Relaxed crystal structures

V12Ni (R-3m), relaxed in revTPSS:
{"group": "R-3m", "cell": {"a": 4.757, "c": 26.262}, "sites": [["V", "6c", 0, 0, 0.1667], ["V", "6c", 0, 0, 0.3497], ["V", "6c", 0, 0, 0.4574], ["V", "18h", 0.1647, 0.8353, 0.7429], ["Ni", "3a", 0, 0, 0]]}
